Relaxed structures: I4/mmm Rb2HgO2(001) on Fd-3m Ge(110)

4 cells of Rb2HgO2(001) on 3 of Ge(110), with [1-10] along [001]; the film is strained by +3.8% and −2.1% in the plane and −0.1% along its normal. The learned potential PET-MAD placed the film on the substrate, for up to three pairs of terminations. DFT then relaxed up to 6 Å on each side of the interface, with the rest of the substrate held and the rest of the film rigid, and the same atoms of each slab alone.

The interface (66 Ge, 6 H, 12 Hg, 24 O and 24 Rb atoms), relaxed in r2SCAN+rVV10:
132
Lattice="0 5.658 0 -12.0024 0 0 0 0 57.6" pbc="T T F"
H -11.991 1.942 6.836
H -7.991 1.942 6.836
H -3.99 1.942 6.836
H -10.001 5.136 6.832
H -6 5.136 6.832
H -1.999 5.136 6.832
Ge -11.999 2.852 8.078
Ge -7.998 2.852 8.078
Ge -3.997 2.852 8.078
Ge -9.998 4.229 8.078
Ge -5.997 4.229 8.078
Ge -1.997 4.229 8.078
Ge -9.998 0.001 10.05
Ge -5.998 0.001 10.05
Ge -1.997 0.001 10.05
Ge -11.998 1.418 10.049
Ge -7.998 1.418 10.049
Ge -3.997 1.418 10.049
Ge -12.001 2.829 12.052
Ge -8 2.829 12.052
Ge -3.999 2.829 12.052
Ge -9.999 4.246 12.051
Ge -5.999 4.246 12.051
Ge -1.998 4.246 12.051
Ge -10.002 0 14.052
Ge -6.001 0 14.052
Ge -2 0 14.052
Ge -8.002 1.415 14.052
Ge -4.001 1.415 14.052
Ge 0 1.415 14.052
Ge -8.002 2.829 16.053
Ge -4.001 2.829 16.053
Ge 0 2.829 16.053
Ge -10.002 4.244 16.053
Ge -6.001 4.244 16.053
Ge -2 4.244 16.053
Ge -10.002 0 18.053
Ge -6.001 0 18.053
Ge -2 0 18.053
Ge -8.002 1.415 18.053
Ge -4.001 1.415 18.053
Ge 0 1.415 18.053
Ge -8.002 2.829 20.054
Ge -4.001 2.829 20.054
Ge 0 2.829 20.054
Ge -10.002 4.244 20.054
Ge -6.001 4.244 20.054
Ge -2 4.244 20.054
Ge -10.002 0 22.054
Ge -6.001 0 22.054
Ge -2 0 22.054
Ge -8.002 1.415 22.054
Ge -4.001 1.415 22.054
Ge 0 1.415 22.054
Ge -10.01 4.226 24.046
Ge -5.995 4.224 24.044
Ge -1.999 4.237 24.05
Ge -8.004 2.812 24.072
Ge -3.994 2.808 24.079
Ge -0.006 2.806 24.081
Ge -8.004 1.4 26.083
Ge -3.996 1.439 26.127
Ge -0.005 1.445 26.135
Ge -10.017 5.65 26.066
Ge -5.989 5.653 26.059
Ge -1.999 5.651 26.079
Ge -10.009 3.785 27.609
Ge -5.995 3.789 27.6
Ge -2.001 3.785 27.626
Ge -7.998 2.553 28.31
Ge -11.997 2.579 28.414
Ge -4.012 2.576 28.398
Rb -11.136 0.334 31.491
Rb -5.134 0.346 31.48
Rb -2.122 3.121 31.616
Rb -8.14 3.151 31.747
O -2.121 0.3 32.14
O -11.141 3.159 32.139
O -5.116 3.166 32.136
O -8.129 0.323 32.172
Hg -8.136 0.312 34.123
Hg -2.133 0.298 34.093
Hg -11.147 3.148 34.094
Hg -5.125 3.152 34.091
O -8.143 0.304 36.09
O -2.142 0.303 36.063
O -11.145 3.134 36.063
O -5.14 3.135 36.061
Rb -11.141 0.306 36.455
Rb -5.139 0.306 36.455
Rb -8.14 3.135 36.455
Rb -2.139 3.135 36.455
Rb -8.14 0.305 38.812
Rb -2.139 0.305 38.812
Rb -11.141 3.135 38.812
Rb -5.14 3.135 38.812
O -11.14 0.305 39.211
O -5.139 0.305 39.211
O -8.14 3.134 39.211
O -2.139 3.134 39.211
Hg -11.142 0.305 41.196
Hg -5.14 0.305 41.196
Hg -8.141 3.134 41.196
Hg -2.14 3.134 41.196
O -11.14 0.305 43.18
O -5.139 0.305 43.18
O -8.14 3.134 43.18
O -2.139 3.134 43.18
Rb -8.14 0.306 43.579
Rb -2.139 0.306 43.579
Rb -11.141 3.135 43.579
Rb -5.139 3.135 43.579
Rb -11.141 0.305 45.936
Rb -5.14 0.305 45.936
Rb -8.14 3.135 45.936
Rb -2.139 3.135 45.936
O -8.14 0.305 46.336
O -2.139 0.305 46.336
O -11.14 3.134 46.336
O -5.139 3.134 46.336
Hg -8.137 0.309 48.304
Hg -2.136 0.309 48.304
Hg -11.138 3.138 48.304
Hg -5.137 3.138 48.304
O -8.13 0.313 50.273
O -2.129 0.313 50.273
O -11.131 3.142 50.273
O -5.13 3.142 50.273
Rb -11.136 0.312 50.756
Rb -5.135 0.312 50.756
Rb -8.136 3.141 50.756
Rb -2.134 3.141 50.756

The strained slab of I4/mmm Rb2HgO2(001) alone (12 Hg, 24 O and 24 Rb atoms), relaxed in r2SCAN+rVV10:
60
Lattice="0 5.658 0 -12.0024 0 0 0 0 33.6" pbc="T T F"
Rb -11.136 0.305 7.301
Rb -5.131 0.306 7.301
Rb -8.135 3.135 7.301
Rb -2.133 3.135 7.3
O -8.13 0.307 7.723
O -2.129 0.307 7.722
O -11.131 3.136 7.723
O -5.128 3.136 7.722
Hg -8.136 0.301 9.69
Hg -2.135 0.301 9.69
Hg -11.137 3.13 9.69
Hg -5.135 3.13 9.69
O -8.142 0.295 11.657
O -2.141 0.295 11.656
O -11.143 3.123 11.657
O -5.142 3.123 11.657
Rb -11.14 0.295 12.065
Rb -5.139 0.295 12.065
Rb -8.139 3.124 12.065
Rb -2.138 3.124 12.065
Rb -8.14 0.295 14.422
Rb -2.139 0.295 14.422
Rb -11.14 3.124 14.422
Rb -5.139 3.124 14.422
O -11.14 0.295 14.821
O -5.139 0.295 14.821
O -8.139 3.124 14.821
O -2.138 3.124 14.821
Hg -11.141 0.294 16.806
Hg -5.14 0.294 16.806
Hg -8.14 3.123 16.806
Hg -2.139 3.123 16.806
O -11.14 0.295 18.79
O -5.139 0.295 18.79
O -8.139 3.124 18.79
O -2.138 3.124 18.79
Rb -8.139 0.295 19.189
Rb -2.138 0.295 19.189
Rb -11.14 3.124 19.189
Rb -5.139 3.124 19.189
Rb -11.14 0.295 21.546
Rb -5.139 0.295 21.546
Rb -8.14 3.124 21.546
Rb -2.139 3.124 21.546
O -8.139 0.295 21.945
O -2.138 0.295 21.945
O -11.14 3.124 21.945
O -5.139 3.124 21.945
Hg -8.137 0.299 23.913
Hg -2.136 0.299 23.913
Hg -11.137 3.128 23.913
Hg -5.136 3.128 23.913
O -8.13 0.303 25.883
O -2.129 0.303 25.883
O -11.13 3.132 25.883
O -5.129 3.132 25.883
Rb -11.136 0.301 26.366
Rb -5.135 0.301 26.366
Rb -8.135 3.13 26.366
Rb -2.134 3.13 26.366
